Relaxed surfaces of CaGa2I6 (R-3)

Miller indices refer to the conventional cell with roughly a = 7.3 Å, c = 23.5 Å. A slab's termination, or an adsorbate's site, needn't be the most stable one. Unless it was free, the lattice is the bulk crystal's, which may come from another functional.

A (01-12) slab (3 Ca, 6 Ga and 18 I atoms), relaxed in r2SCAN+rVV10:
27
Lattice="7.3671 0 0 0 8.816 0 0 0 31.82" pbc="T T F"
I 2.251 1.997 8.041
I 6.088 2.797 9.36
I 4.887 7.499 9.445
Ga 3.554 3.259 9.925
Ca 0.444 0.455 10.394
Ga 3.658 5.578 10.708
I 1.215 6.38 11.234
I 2.667 1.903 11.974
I 4.92 5.254 13.013
I 6.164 0.455 13.07
I 1.078 4.251 14.997
I 2.552 8.451 15.019
Ga 0.033 0.263 15.355
Ca 3.684 5.738 15.91
Ga 7.334 2.397 16.465
I 4.815 3.025 16.801
I 6.289 7.225 16.823
I 1.203 2.205 18.749
I 2.448 6.222 18.807
I 4.7 0.757 19.846
I 6.152 5.096 20.586
Ga 3.709 5.898 21.112
Ca 6.923 2.205 21.426
Ga 3.813 8.217 21.895
I 2.48 3.977 22.375
I 1.279 8.679 22.46
I 5.116 0.663 23.779

A (10-11) slab (6 Ca, 12 Ga and 36 I atoms), relaxed in r2SCAN+rVV10 with the first 28 atoms held:
54
Lattice="8.816 0 0 -2.6597 13.3865 0 0 0 33.4733" pbc="T T F"
I 0.404 2.397 12.053
I 3.482 9.091 12.053
I 6.702 6.278 13.249
I 0.964 12.971 13.249
Ca 3.078 2.639 13.661
Ca 6.156 9.332 13.661
I 2.533 5.693 14.073
I 5.611 12.386 14.073
I 5.752 2.88 15.27
I 0.014 9.574 15.27
I 1.521 2.023 16.305
I 4.599 8.716 16.305
Ga 8.541 0.127 16.417
Ga 2.803 6.82 16.417
Ga 6.432 1.097 17.056
Ga 0.694 7.79 17.056
I -1.103 5.894 17.168
I 1.975 12.587 17.168
I 3.482 5.036 18.204
I -2.255 11.729 18.204
I 6.702 2.223 19.4
I 0.964 8.917 19.4
Ca 6.156 5.278 19.812
Ca 0.419 11.971 19.812
I 2.533 1.639 20.224
I 5.611 8.332 20.224
I 0.014 5.519 21.421
I 3.092 12.212 21.421
I 3.437 10.139 7.901
I -0.447 2.8 8.008
I 3.209 0.218 8.821
I 5.6 6.966 9.158
Ca 0.399 0.405 9.683
I 1.691 5.937 9.873
Ga -0.258 4.386 10.158
Ga 2.833 10.805 10.234
I -1.628 10.649 10.736
I 3.906 13.18 10.746
Ga 6.413 5.267 10.826
Ga 0.742 11.822 10.841
I 4.666 3.31 11.077
I -1.17 11.299 22.396
Ga 2.755 2.788 22.632
Ga 5.9 9.342 22.647
I 8.407 1.43 22.728
I 5.125 3.961 22.738
Ga 0.663 3.805 23.24
Ga 3.754 10.224 23.315
I 1.806 8.673 23.6
Ca 5.757 0.818 23.79
I 6.712 7.644 24.316
I 2.947 1.006 24.652
I 3.944 11.809 25.465
I 0.06 4.47 25.572

A (10-11) slab (8 Ca, 16 Ga and 48 I atoms), relaxed in r2SCAN+rVV10 with the first 30 atoms held:
72
Lattice="8.816 0 0 -2.6597 13.3865 0 0 0 39.6244" pbc="T T F"
I 5.752 2.88 15.27
I 0.014 9.574 15.27
I 1.521 2.023 16.305
I 4.599 8.716 16.305
Ga 8.541 0.127 16.417
Ga 2.803 6.82 16.417
Ga 6.432 1.097 17.056
Ga 0.694 7.79 17.056
I -1.103 5.894 17.168
I 1.975 12.587 17.168
I 3.482 5.036 18.204
I -2.255 11.729 18.204
I 6.702 2.223 19.4
I 0.964 8.917 19.4
Ca 6.156 5.278 19.812
Ca 0.419 11.971 19.812
I 2.533 1.639 20.224
I 5.611 8.332 20.224
I 0.014 5.519 21.421
I 3.092 12.212 21.421
I 4.599 4.662 22.456
I -1.138 11.355 22.456
Ga 2.803 2.765 22.568
Ga 5.881 9.459 22.568
Ga 0.694 3.735 23.207
Ga 3.772 10.429 23.207
I 7.713 1.839 23.319
I 1.975 8.532 23.319
I 3.482 0.982 24.355
I 6.561 7.675 24.355
I 3.337 9.809 7.877
I -0.054 2.483 8.491
I 0.065 13.072 8.539
I 5.382 6.853 9.156
I 1.511 6.075 10.085
Ga 2.889 10.618 10.195
Ga -0.309 4.355 10.283
I 3.86 13.054 10.415
Ga 0.63 11.401 10.471
Ca 0.644 0.292 10.714
I -1.722 10.222 10.74
Ga 6.308 5.188 10.773
I 4.554 3.198 11.023
I 3.405 9.105 12.225
I 0.174 2.751 12.529
I 0.446 12.992 12.753
I 6.687 6.239 13.209
Ca 6.173 9.225 13.645
Ca 3.103 2.674 13.668
I 2.542 5.716 14.078
I 5.461 12.311 14.112
I 1.114 4.938 25.513
I 4.033 11.532 25.546
Ca 6.132 1.188 25.957
Ca 0.401 8.023 25.98
I -0.112 11.009 26.415
I 6.129 4.256 26.871
I 0.245 1.111 27.096
I 3.17 8.144 27.399
I 4.68 0.664 28.601
Ca -0.226 3.57 28.91
I -0.519 7.027 28.884
Ga 0.267 12.06 28.851
I 2.714 4.194 29.209
Ga 5.945 5.847 29.153
Ga -1.932 12.894 29.342
Ga 3.686 6.63 29.43
I 5.064 11.173 29.54
I 1.193 10.395 30.468
I 0.472 1.379 31.133
I 6.51 4.176 31.086
I 3.238 7.439 31.747

A (01-15) slab (3 Ca, 6 Ga and 18 I atoms), relaxed in r2SCAN+rVV10 with the first 12 atoms held:
27
Lattice="7.3671 0 0 3.6836 13.1416 0 0 0 25.7569" pbc="T T F"
I 4.82 6.97 10.749
I 9.714 12.455 11.259
Ga 3.684 4.697 11.362
I 8.577 5.097 12.109
Ca 7.367 7.979 12.263
I 6.157 10.861 12.416
Ga 3.684 11.261 13.163
I 5.02 3.504 13.266
I 2.547 8.988 13.776
I 1.137 1.808 14.498
I 6.03 7.292 15.008
Ga 3.684 12.676 15.111
I 4.983 2.14 7.73
I 4.759 11.405 7.751
I 1.273 3.664 8.001
Ga 7.648 11.407 8.642
Ca 7.553 0.826 8.948
I 8.256 8.698 9.442
Ga 3.335 3.155 9.511
I 2.544 1.032 10.84
I 8.5 13.105 15.765
Ca 3.656 2.798 15.889
I 2.398 5.655 16.324
Ga 7.268 6.101 16.946
I 4.806 11.754 17.184
I 6.2 3.763 17.46
I 7.166 7.537 18.974
